Relaxed structures from a DFT study of the fcc Ir(111) / 3.5 Si atoms per nm² / fcc Ir(111) junction

They can include metastable forms and reference structures, such as a clean host or a free molecule. Learned potentials proposed many of the starting structures, and made any amorphous part.

The stack (88 Ir and 2 Si atoms), relaxed in r2SCAN under constraints:
90
Lattice="8.1564 0 0 -4.0782 7.0637 0 0 0 33" pbc="T T F"
Ir 0 1.57 6.5
Ir 2.719 1.57 6.5
Ir 5.438 1.57 6.5
Ir -1.359 3.924 6.5
Ir 1.359 3.924 6.5
Ir 4.078 3.924 6.5
Ir -2.719 6.279 6.5
Ir 0 6.279 6.5
Ir 2.719 6.279 6.5
Ir 1.359 0.785 8.72
Ir 4.078 0.785 8.72
Ir 6.797 0.785 8.72
Ir 0 3.139 8.72
Ir 2.719 3.139 8.72
Ir 5.438 3.139 8.72
Ir -1.359 5.494 8.72
Ir 1.359 5.494 8.72
Ir 4.078 5.494 8.72
Ir 8.155 0 10.905
Ir 1.359 2.355 10.911
Ir 4.077 2.355 10.926
Ir 6.796 2.354 10.911
Ir -2.718 4.708 10.917
Ir -0.002 4.711 10.912
Ir 2.716 4.707 10.916
Ir -1.355 7.062 10.907
Ir 1.355 7.062 10.906
Ir -0.002 1.559 13.149
Ir -1.362 3.917 13.131
Ir 1.36 3.918 13.133
Ir -2.727 6.283 13.141
Ir -0.001 6.282 13.137
Ir 2.724 6.283 13.142
Ir 2.717 1.569 13.154
Ir 5.435 1.569 13.155
Ir 4.077 3.918 13.159
Ir 0 0.011 15.39
Ir 2.742 0.027 15.355
Ir 5.412 0.029 15.356
Ir 1.377 2.362 15.374
Si 4.079 2.375 15.356
Ir 6.779 2.362 15.375
Ir 0.001 4.708 15.354
Ir 2.72 4.676 15.357
Ir 5.439 4.681 15.357
Si -0.001 1.537 17.516
Ir 2.692 1.553 17.55
Ir 4.078 3.901 17.527
Ir 5.465 1.553 17.551
Ir -1.336 3.89 17.565
Ir 1.334 3.888 17.565
Ir -2.72 6.299 17.56
Ir -0.001 6.278 17.566
Ir 2.717 6.297 17.56
Ir 4.079 2.359 19.746
Ir 0.001 0.015 19.754
Ir -1.349 2.347 19.764
Ir 1.351 2.347 19.765
Ir 0 4.699 19.766
Ir 2.724 4.699 19.758
Ir 5.431 4.699 19.758
Ir -1.36 7.062 19.773
Ir 1.362 7.062 19.773
Ir 1.359 0.777 21.988
Ir 4.079 0.784 21.988
Ir 6.798 0.778 21.987
Ir 0 3.134 21.986
Ir 2.724 3.133 21.993
Ir 5.434 3.133 21.994
Ir -1.364 5.485 21.986
Ir 1.364 5.486 21.986
Ir 4.079 5.482 21.996
Ir 0.001 1.563 24.188
Ir 2.72 1.563 24.188
Ir 5.438 1.563 24.188
Ir -1.359 3.918 24.188
Ir 1.36 3.918 24.188
Ir 4.079 3.918 24.188
Ir -2.718 6.273 24.188
Ir 0.001 6.273 24.188
Ir 2.72 6.273 24.188
Ir 1.36 2.348 26.408
Ir 4.079 2.348 26.408
Ir 6.798 2.348 26.408
Ir 0.001 4.703 26.408
Ir 2.72 4.703 26.408
Ir 5.438 4.703 26.408
Ir -1.359 7.057 26.408
Ir 1.36 7.057 26.408
Ir 4.079 7.057 26.408

The stack (87 Ir and 2 Si atoms), relaxed in r2SCAN under constraints:
89
Lattice="8.1564 0 0 -4.0782 7.0637 0 0 0 33" pbc="T T F"
Ir 0 1.57 6.5
Ir 2.719 1.57 6.5
Ir 5.438 1.57 6.5
Ir -1.359 3.924 6.5
Ir 1.359 3.924 6.5
Ir 4.078 3.924 6.5
Ir -2.719 6.279 6.5
Ir 0 6.279 6.5
Ir 2.719 6.279 6.5
Ir 1.359 0.785 8.72
Ir 4.078 0.785 8.72
Ir 6.797 0.785 8.72
Ir 0 3.139 8.72
Ir 2.719 3.139 8.72
Ir 5.438 3.139 8.72
Ir -1.359 5.494 8.72
Ir 1.359 5.494 8.72
Ir 4.078 5.494 8.72
Ir 0 0 10.932
Ir 2.718 0.001 10.909
Ir 5.436 0 10.932
Ir -1.36 2.358 10.948
Ir 1.359 2.355 10.91
Ir 4.076 2.355 10.909
Ir -2.72 4.71 10.912
Ir -0.002 4.71 10.911
Ir 2.718 4.705 10.904
Ir 0.009 1.562 13.148
Ir 2.717 1.561 13.14
Ir 5.423 1.562 13.148
Ir -1.362 3.943 13.146
Ir 1.35 3.929 13.136
Ir 4.083 3.931 13.136
Ir -2.699 6.27 13.14
Ir -0.025 6.269 13.142
Ir 2.716 6.272 13.129
Ir 6.795 0.779 15.343
Ir 1.337 5.514 15.348
Ir 4.099 5.516 15.347
Ir 1.385 0.767 15.385
Ir 4.051 0.767 15.384
Ir -0.011 3.133 15.353
Ir 2.718 3.119 15.354
Ir 5.446 3.134 15.353
Ir -1.361 5.456 15.676
Ir 0.037 0 17.538
Ir 6.795 2.328 17.511
Ir 1.364 2.386 17.54
Ir 4.072 2.385 17.54
Ir 2.72 4.73 17.535
Ir 1.32 7.063 17.539
Si 0.102 4.78 17.56
Si 5.337 4.787 17.562
Ir -1.358 4.069 19.492
Ir 0.01 1.624 19.712
Ir 2.72 1.621 19.719
Ir 5.427 1.622 19.711
Ir 1.358 3.978 19.733
Ir 4.083 3.978 19.732
Ir 2.718 6.326 19.734
Ir -2.698 6.362 19.709
Ir -0.021 6.361 19.709
Ir 2.719 0.058 21.928
Ir -1.359 2.418 21.944
Ir -2.71 4.768 21.922
Ir -0.01 4.767 21.922
Ir -0.003 0.062 21.959
Ir 5.441 0.062 21.959
Ir 1.35 2.417 21.961
Ir 4.088 2.418 21.961
Ir 2.719 4.773 21.959
Ir 1.361 0.845 24.135
Ir 4.08 0.845 24.135
Ir 6.798 0.845 24.135
Ir 0.001 3.2 24.135
Ir 2.72 3.2 24.135
Ir 5.439 3.2 24.135
Ir -1.358 5.554 24.135
Ir 1.361 5.554 24.135
Ir 4.08 5.554 24.135
Ir 0.001 1.63 26.355
Ir 2.72 1.63 26.355
Ir 5.439 1.63 26.355
Ir -1.358 3.985 26.355
Ir 1.361 3.985 26.355
Ir 4.08 3.985 26.355
Ir -2.717 6.339 26.355
Ir 0.001 6.339 26.355
Ir 2.72 6.339 26.355

The stack (87 Ir and 2 Si atoms), relaxed in r2SCAN under constraints:
89
Lattice="8.1564 0 0 -4.0782 7.0637 0 0 0 33" pbc="T T F"
Ir 0 1.57 6.5
Ir 2.719 1.57 6.5
Ir 5.438 1.57 6.5
Ir -1.359 3.924 6.5
Ir 1.359 3.924 6.5
Ir 4.078 3.924 6.5
Ir -2.719 6.279 6.5
Ir 0 6.279 6.5
Ir 2.719 6.279 6.5
Ir 1.359 0.785 8.72
Ir 4.078 0.785 8.72
Ir 6.797 0.785 8.72
Ir 0 3.139 8.72
Ir 2.719 3.139 8.72
Ir 5.438 3.139 8.72
Ir -1.359 5.494 8.72
Ir 1.359 5.494 8.72
Ir 4.078 5.494 8.72
Ir 2.716 0.004 10.92
Ir 5.435 0.001 10.916
Ir 1.36 2.353 10.924
Ir 4.076 2.355 10.921
Ir 6.794 2.352 10.916
Ir -0.004 4.709 10.94
Ir 2.719 4.706 10.924
Ir 5.429 4.707 10.92
Ir 4.075 7.063 10.916
Ir 0.004 1.578 13.12
Ir -1.362 3.924 13.128
Ir 1.364 3.918 13.148
Ir -2.716 6.274 13.126
Ir -0.004 6.275 13.128
Ir 2.71 6.268 13.12
Ir 2.723 1.583 13.163
Ir 5.431 1.57 13.155
Ir 4.065 3.909 13.162
Ir 1.354 0.791 15.342
Ir 6.787 0.788 15.35
Ir -1.375 5.5 15.342
Ir 4.068 5.492 15.342
Ir 4.108 0.792 15.375
Ir -0.015 3.134 15.365
Ir 5.442 3.106 15.376
Ir 1.354 5.504 15.366
Ir 2.795 3.094 15.598
Si 2.675 1.472 17.519
Ir -0.034 1.578 17.532
Ir -1.433 3.922 17.536
Si 4.135 4.007 17.521
Ir -2.759 6.298 17.537
Ir -0.038 6.34 17.537
Ir 2.69 6.3 17.531
Ir 1.279 3.966 17.567
Ir 3.993 2.4 19.407
Ir 2.692 0.037 19.728
Ir 8.082 0.04 19.718
Ir 5.378 0.061 19.693
Ir 1.303 2.397 19.721
Ir 6.71 2.369 19.691
Ir -0.059 4.739 19.733
Ir 2.651 4.731 19.721
Ir 5.388 4.708 19.727
Ir 1.312 0.816 21.942
Ir 4.023 0.826 21.942
Ir 6.735 0.816 21.939
Ir -0.066 3.159 21.939
Ir 2.671 3.163 21.938
Ir 5.369 3.159 21.941
Ir 1.304 5.534 21.94
Ir 4.022 5.513 21.942
Ir -1.422 5.526 21.954
Ir -0.056 1.598 24.135
Ir 2.663 1.598 24.135
Ir 5.381 1.598 24.135
Ir -1.416 3.953 24.135
Ir 1.303 3.953 24.135
Ir 4.022 3.953 24.135
Ir -2.775 6.307 24.135
Ir -0.056 6.307 24.135
Ir 2.663 6.307 24.135
Ir 2.663 0.028 26.355
Ir 5.381 0.028 26.355
Ir 8.1 0.028 26.355
Ir 1.303 2.383 26.355
Ir 4.022 2.383 26.355
Ir 6.741 2.383 26.355
Ir -0.056 4.737 26.355
Ir 2.663 4.737 26.355
Ir 5.381 4.737 26.355

One of the parted halves (52 Ir and 2 Si atoms), relaxed in r2SCAN with the first 18 atoms held:
54
Lattice="8.1564 0 0 -4.0782 7.0637 0 0 0 33" pbc="T T F"
Ir -1.352 2.345 24.231
Ir 1.367 2.345 24.231
Ir 4.086 2.345 24.231
Ir -2.711 4.7 24.231
Ir 0.008 4.7 24.231
Ir 2.727 4.7 24.231
Ir -4.07 7.054 24.231
Ir -1.352 7.054 24.231
Ir 1.367 7.054 24.231
Ir 0.008 1.56 26.451
Ir 2.727 1.56 26.451
Ir 5.445 1.56 26.451
Ir -1.352 3.915 26.451
Ir 1.367 3.915 26.451
Ir 4.086 3.915 26.451
Ir -2.711 6.269 26.451
Ir 0.008 6.269 26.451
Ir 2.727 6.269 26.451
Si 4.071 0.554 15.443
Ir 1.315 0.78 15.417
Ir 6.806 0.772 15.396
Ir 3.168 2.881 15.351
Ir 0.058 3.151 15.397
Si 5.632 3.259 15.442
Ir 1.376 5.42 15.398
Ir -1.33 5.475 15.408
Ir 4.057 5.529 15.417
Ir 5.409 0.024 17.561
Ir 8.146 0.003 17.558
Ir 1.396 2.348 17.567
Ir 6.757 2.36 17.562
Ir -2.716 4.704 17.593
Ir 0.015 4.696 17.568
Ir 2.742 4.679 17.57
Ir -1.356 7.06 17.59
Ir 4.069 2.356 17.683
Ir 0.015 1.557 19.802
Ir 2.722 1.556 19.815
Ir 5.456 1.556 19.796
Ir -1.348 3.921 19.792
Ir 1.368 3.915 19.789
Ir 4.089 3.923 19.817
Ir -2.732 6.284 19.822
Ir 0.004 6.265 19.792
Ir 2.734 6.267 19.803
Ir 1.369 0.78 22.022
Ir 4.095 0.775 22.034
Ir 6.815 0.77 22.028
Ir 0.006 3.138 22.033
Ir 2.729 3.13 22.041
Ir 5.449 3.123 22.035
Ir -1.348 5.483 22.031
Ir 1.358 5.483 22.032
Ir 4.084 5.48 22.021

One of the parted halves (44 Ir and 1 Si atoms), relaxed in r2SCAN with the first 18 atoms held:
45
Lattice="8.1564 0 0 -4.0782 7.0637 0 0 0 33" pbc="T T F"
Ir -1.352 2.345 24.231
Ir 1.367 2.345 24.231
Ir 4.086 2.345 24.231
Ir -2.711 4.7 24.231
Ir 0.008 4.7 24.231
Ir 2.727 4.7 24.231
Ir -4.07 7.054 24.231
Ir -1.352 7.054 24.231
Ir 1.367 7.054 24.231
Ir 0.008 1.56 26.451
Ir 2.727 1.56 26.451
Ir 5.445 1.56 26.451
Ir -1.352 3.915 26.451
Ir 1.367 3.915 26.451
Ir 4.086 3.915 26.451
Ir -2.711 6.269 26.451
Ir 0.008 6.269 26.451
Ir 2.727 6.269 26.451
Ir 5.46 0.006 17.631
Ir 8.147 0.007 17.631
Ir -1.352 2.352 17.609
Ir 1.349 2.356 17.631
Ir 4.101 2.359 17.631
Ir 0.004 4.685 17.632
Ir 2.723 4.704 17.636
Ir 5.446 4.688 17.631
Si -1.347 7.062 17.736
Ir 0.007 1.563 19.8
Ir 2.725 1.55 19.804
Ir 5.441 1.563 19.798
Ir -1.354 3.92 19.799
Ir 1.376 3.925 19.818
Ir 4.073 3.924 19.815
Ir -2.703 6.279 19.804
Ir -0.006 6.28 19.803
Ir 2.723 6.261 19.816
Ir 1.364 0.779 22.021
Ir 4.087 0.779 22.021
Ir 6.803 0.774 22.022
Ir 0.008 3.133 22.022
Ir 2.725 3.144 22.042
Ir 5.441 3.134 22.022
Ir -1.352 5.484 22.021
Ir 1.376 5.48 22.042
Ir 4.074 5.481 22.039

One of the parted halves (43 Ir and 2 Si atoms), relaxed in r2SCAN with the first 18 atoms held:
45
Lattice="8.1564 0 0 -4.0782 7.0637 0 0 0 33" pbc="T T F"
Ir 0 1.57 6.5
Ir 2.719 1.57 6.5
Ir 5.438 1.57 6.5
Ir -1.359 3.924 6.5
Ir 1.359 3.924 6.5
Ir 4.078 3.924 6.5
Ir -2.719 6.279 6.5
Ir 0 6.279 6.5
Ir 2.719 6.279 6.5
Ir 1.359 0.785 8.72
Ir 4.078 0.785 8.72
Ir 6.797 0.785 8.72
Ir 0 3.139 8.72
Ir 2.719 3.139 8.72
Ir 5.438 3.139 8.72
Ir -1.359 5.494 8.72
Ir 1.359 5.494 8.72
Ir 4.078 5.494 8.72
Ir -1.349 2.361 10.932
Ir 1.366 2.358 10.919
Ir 4.071 2.36 10.908
Ir 0.006 4.713 10.919
Ir 2.696 4.696 10.899
Ir 5.434 4.712 10.931
Ir -1.361 7.063 10.937
Ir 1.36 7.055 10.908
Ir 4.079 7.059 10.931
Ir 5.414 1.556 13.039
Ir 4.069 3.915 13.138
Ir 2.706 6.275 13.138
Ir -0.055 1.548 13.174
Ir 2.74 1.564 13.162
Ir -1.406 3.887 13.174
Ir 1.337 3.911 13.175
Ir -2.715 6.281 13.162
Ir 0.006 6.301 13.162
Si 6.996 0.655 15.299
Ir 1.398 0.759 15.335
Ir 0.018 3.15 15.332
Ir 2.671 3.131 15.31
Si 5.425 3.376 15.299
Ir -1.363 5.541 15.335
Ir 1.328 5.456 15.31
Ir 4.093 5.503 15.322
Ir 4.555 1.06 15.391

One of the parted halves (36 Ir atoms), relaxed in r2SCAN with the first 18 atoms held:
36
Lattice="8.1564 0 0 -4.0782 7.0637 0 0 0 33" pbc="T T F"
Ir 0 1.57 6.5
Ir 2.719 1.57 6.5
Ir 5.438 1.57 6.5
Ir -1.359 3.924 6.5
Ir 1.359 3.924 6.5
Ir 4.078 3.924 6.5
Ir -2.719 6.279 6.5
Ir 0 6.279 6.5
Ir 2.719 6.279 6.5
Ir 1.359 0.785 8.72
Ir 4.078 0.785 8.72
Ir 6.797 0.785 8.72
Ir 0 3.139 8.72
Ir 2.719 3.139 8.72
Ir 5.438 3.139 8.72
Ir -1.359 5.494 8.72
Ir 1.359 5.494 8.72
Ir 4.078 5.494 8.72
Ir 1.356 2.353 10.905
Ir 4.075 2.353 10.905
Ir 6.794 2.353 10.905
Ir -0.003 4.708 10.905
Ir 2.716 4.708 10.905
Ir 5.435 4.707 10.905
Ir -1.362 7.062 10.905
Ir 1.357 7.062 10.905
Ir 4.075 7.062 10.905
Ir -0.003 1.567 13.082
Ir 2.715 1.568 13.082
Ir 5.434 1.567 13.082
Ir -1.363 3.923 13.082
Ir 1.355 3.921 13.082
Ir 4.075 3.922 13.082
Ir -2.723 6.276 13.082
Ir -0.003 6.277 13.082
Ir 2.715 6.278 13.082

One of the parted halves (52 Ir and 2 Si atoms), relaxed in r2SCAN with the first 18 atoms held:
54
Lattice="8.1564 0 0 -4.0782 7.0637 0 0 0 33" pbc="T T F"
Ir -1.352 2.345 24.231
Ir 1.367 2.345 24.231
Ir 4.086 2.345 24.231
Ir -2.711 4.7 24.231
Ir 0.008 4.7 24.231
Ir 2.727 4.7 24.231
Ir -4.07 7.054 24.231
Ir -1.352 7.054 24.231
Ir 1.367 7.054 24.231
Ir 0.008 1.56 26.451
Ir 2.727 1.56 26.451
Ir 5.445 1.56 26.451
Ir -1.352 3.915 26.451
Ir 1.367 3.915 26.451
Ir 4.086 3.915 26.451
Ir -2.711 6.269 26.451
Ir 0.008 6.269 26.451
Ir 2.727 6.269 26.451
Ir 4.082 0.72 15.396
Ir 1.397 0.816 15.419
Ir 6.787 0.764 15.409
Si 5.465 2.902 15.44
Ir 0.057 3.136 15.419
Ir 2.717 3.125 15.396
Ir -1.796 5.228 15.351
Ir 1.315 5.508 15.396
Si 3.899 5.616 15.439
Ir -1.343 2.351 17.593
Ir 1.387 2.356 17.558
Ir 4.126 2.381 17.557
Ir -0.016 4.702 17.569
Ir 2.778 4.717 17.556
Ir -1.361 7.032 17.569
Ir -4.06 7.058 17.593
Ir 1.363 7.052 17.569
Ir -2.691 4.711 17.685
Ir 0.03 1.573 19.825
Ir 2.721 1.559 19.802
Ir 5.449 1.556 19.791
Ir -1.345 3.91 19.817
Ir 1.363 3.911 19.802
Ir 4.076 3.909 19.793
Ir -2.712 6.277 19.817
Ir 0.009 6.27 19.79
Ir 2.725 6.275 19.791
Ir 1.369 0.77 22.021
Ir 4.094 0.774 22.033
Ir 6.8 0.772 22.03
Ir 0.004 3.133 22.021
Ir 2.716 3.124 22.027
Ir 5.438 3.13 22.034
Ir -1.354 5.483 22.041
Ir 1.37 5.492 22.033
Ir 4.082 5.478 22.034

One of the parted halves (44 Ir and 1 Si atoms), relaxed in r2SCAN with the first 18 atoms held:
45
Lattice="8.1564 0 0 -4.0782 7.0637 0 0 0 33" pbc="T T F"
Ir 0 1.57 6.5
Ir 2.719 1.57 6.5
Ir 5.438 1.57 6.5
Ir -1.359 3.924 6.5
Ir 1.359 3.924 6.5
Ir 4.078 3.924 6.5
Ir -2.719 6.279 6.5
Ir 0 6.279 6.5
Ir 2.719 6.279 6.5
Ir 1.359 0.785 8.72
Ir 4.078 0.785 8.72
Ir 6.797 0.785 8.72
Ir 0 3.139 8.72
Ir 2.719 3.139 8.72
Ir 5.438 3.139 8.72
Ir -1.359 5.494 8.72
Ir 1.359 5.494 8.72
Ir 4.078 5.494 8.72
Ir -0.001 0.003 10.929
Ir -1.35 2.36 10.912
Ir 1.348 2.36 10.909
Ir 4.076 2.356 10.93
Ir -2.716 4.707 10.929
Ir 0 4.696 10.909
Ir 2.717 4.708 10.929
Ir -1.362 7.062 10.93
Ir 1.361 7.061 10.93
Ir -0.001 1.581 13.136
Ir 2.729 1.561 13.148
Ir 5.425 1.563 13.146
Ir -1.351 3.918 13.135
Ir 1.347 3.917 13.134
Ir -0.002 6.292 13.148
Ir 4.077 3.922 13.152
Ir -2.718 6.279 13.153
Ir 2.716 6.278 13.151
Si 4.075 0.784 15.217
Ir 1.34 0.773 15.32
Ir 6.809 0.773 15.32
Ir -0.001 3.139 15.316
Ir 2.719 3.156 15.319
Ir 5.432 3.156 15.32
Ir -1.379 5.483 15.319
Ir 1.375 5.485 15.32
Ir 4.074 5.492 15.342

One of the parted halves (44 Ir and 1 Si atoms), relaxed in r2SCAN with the first 18 atoms held:
45
Lattice="8.1564 0 0 -4.0782 7.0637 0 0 0 33" pbc="T T F"
Ir -1.352 2.345 24.231
Ir 1.367 2.345 24.231
Ir 4.086 2.345 24.231
Ir -2.711 4.7 24.231
Ir 0.008 4.7 24.231
Ir 2.727 4.7 24.231
Ir -4.07 7.054 24.231
Ir -1.352 7.054 24.231
Ir 1.367 7.054 24.231
Ir 0.008 1.56 26.451
Ir 2.727 1.56 26.451
Ir 5.445 1.56 26.451
Ir -1.352 3.915 26.451
Ir 1.367 3.915 26.451
Ir 4.086 3.915 26.451
Ir -2.711 6.269 26.451
Ir 0.008 6.269 26.451
Ir 2.727 6.269 26.451
Ir 2.746 0.001 17.632
Ir 1.368 2.345 17.636
Ir 4.092 2.33 17.631
Ir 6.806 2.328 17.632
Ir 0.027 4.712 17.631
Ir 2.714 4.712 17.632
Ir 1.372 7.056 17.61
Ir 4.073 7.061 17.632
Si -2.708 4.7 17.733
Ir 0.021 1.567 19.818
Ir 2.718 1.567 19.816
Ir 5.447 1.563 19.8
Ir -1.362 3.923 19.803
Ir 1.368 3.904 19.816
Ir 4.098 3.922 19.804
Ir -2.709 6.257 19.805
Ir 0.007 6.269 19.799
Ir 2.73 6.27 19.8
Ir 1.368 0.788 22.042
Ir 4.084 0.778 22.022
Ir 6.807 0.777 22.022
Ir 0.019 3.124 22.042
Ir 2.717 3.124 22.039
Ir 5.447 3.128 22.021
Ir -1.349 5.486 22.021
Ir 1.368 5.482 22.022
Ir 4.085 5.487 22.021

One of the parted halves (43 Ir and 2 Si atoms), relaxed in r2SCAN with the first 18 atoms held:
45
Lattice="8.1564 0 0 -4.0782 7.0637 0 0 0 33" pbc="T T F"
Ir 0 1.57 6.5
Ir 2.719 1.57 6.5
Ir 5.438 1.57 6.5
Ir -1.359 3.924 6.5
Ir 1.359 3.924 6.5
Ir 4.078 3.924 6.5
Ir -2.719 6.279 6.5
Ir 0 6.279 6.5
Ir 2.719 6.279 6.5
Ir 1.359 0.785 8.72
Ir 4.078 0.785 8.72
Ir 6.797 0.785 8.72
Ir 0 3.139 8.72
Ir 2.719 3.139 8.72
Ir 5.438 3.139 8.72
Ir -1.359 5.494 8.72
Ir 1.359 5.494 8.72
Ir 4.078 5.494 8.72
Ir -1.354 2.359 10.909
Ir 1.351 2.358 10.92
Ir 4.067 2.36 10.931
Ir -2.719 4.711 10.931
Ir 0.019 4.695 10.901
Ir 2.708 4.713 10.918
Ir -1.361 7.061 10.933
Ir 1.356 7.054 10.908
Ir 4.077 7.063 10.936
Ir 5.46 1.557 13.04
Ir -1.353 3.916 13.137
Ir 0.008 6.275 13.138
Ir 2.772 1.55 13.173
Ir -0.024 1.563 13.165
Ir 1.38 3.912 13.174
Ir 4.121 3.888 13.173
Ir -2.723 6.282 13.161
Ir 2.708 6.3 13.162
Si 3.877 0.649 15.296
Ir 1.323 0.76 15.335
Ir 0.049 3.129 15.311
Ir 2.705 3.152 15.334
Si 5.432 3.368 15.3
Ir -1.383 5.489 15.323
Ir 1.385 5.455 15.311
Ir 4.073 5.551 15.332
Ir 6.32 1.056 15.388

One of the parted halves (45 Ir atoms), relaxed in r2SCAN with the first 18 atoms held:
45
Lattice="8.1564 0 0 -4.0782 7.0637 0 0 0 33" pbc="T T F"
Ir -1.352 2.345 24.231
Ir 1.367 2.345 24.231
Ir 4.086 2.345 24.231
Ir -2.711 4.7 24.231
Ir 0.008 4.7 24.231
Ir 2.727 4.7 24.231
Ir -4.07 7.054 24.231
Ir -1.352 7.054 24.231
Ir 1.367 7.054 24.231
Ir 0.008 1.56 26.451
Ir 2.727 1.56 26.451
Ir 5.445 1.56 26.451
Ir -1.352 3.915 26.451
Ir 1.367 3.915 26.451
Ir 4.086 3.915 26.451
Ir -2.711 6.269 26.451
Ir 0.008 6.269 26.451
Ir 2.727 6.269 26.451
Ir -1.346 2.348 17.633
Ir 1.372 2.349 17.634
Ir 4.092 2.349 17.633
Ir -2.705 4.704 17.634
Ir 0.014 4.703 17.633
Ir 2.733 4.703 17.633
Ir -4.064 7.057 17.633
Ir -1.346 7.057 17.633
Ir 1.373 7.058 17.634
Ir 0.01 1.561 19.805
Ir 2.729 1.562 19.805
Ir 5.448 1.562 19.804
Ir -1.349 3.916 19.805
Ir 1.37 3.916 19.804
Ir 4.088 3.916 19.805
Ir -2.709 6.271 19.804
Ir 0.01 6.271 19.805
Ir 2.729 6.271 19.805
Ir 1.368 0.776 22.022
Ir 4.088 0.776 22.022
Ir 6.806 0.776 22.022
Ir 0.009 3.131 22.023
Ir 2.728 3.131 22.022
Ir 5.447 3.131 22.023
Ir -1.35 5.485 22.023
Ir 1.368 5.485 22.022
Ir 4.087 5.485 22.023
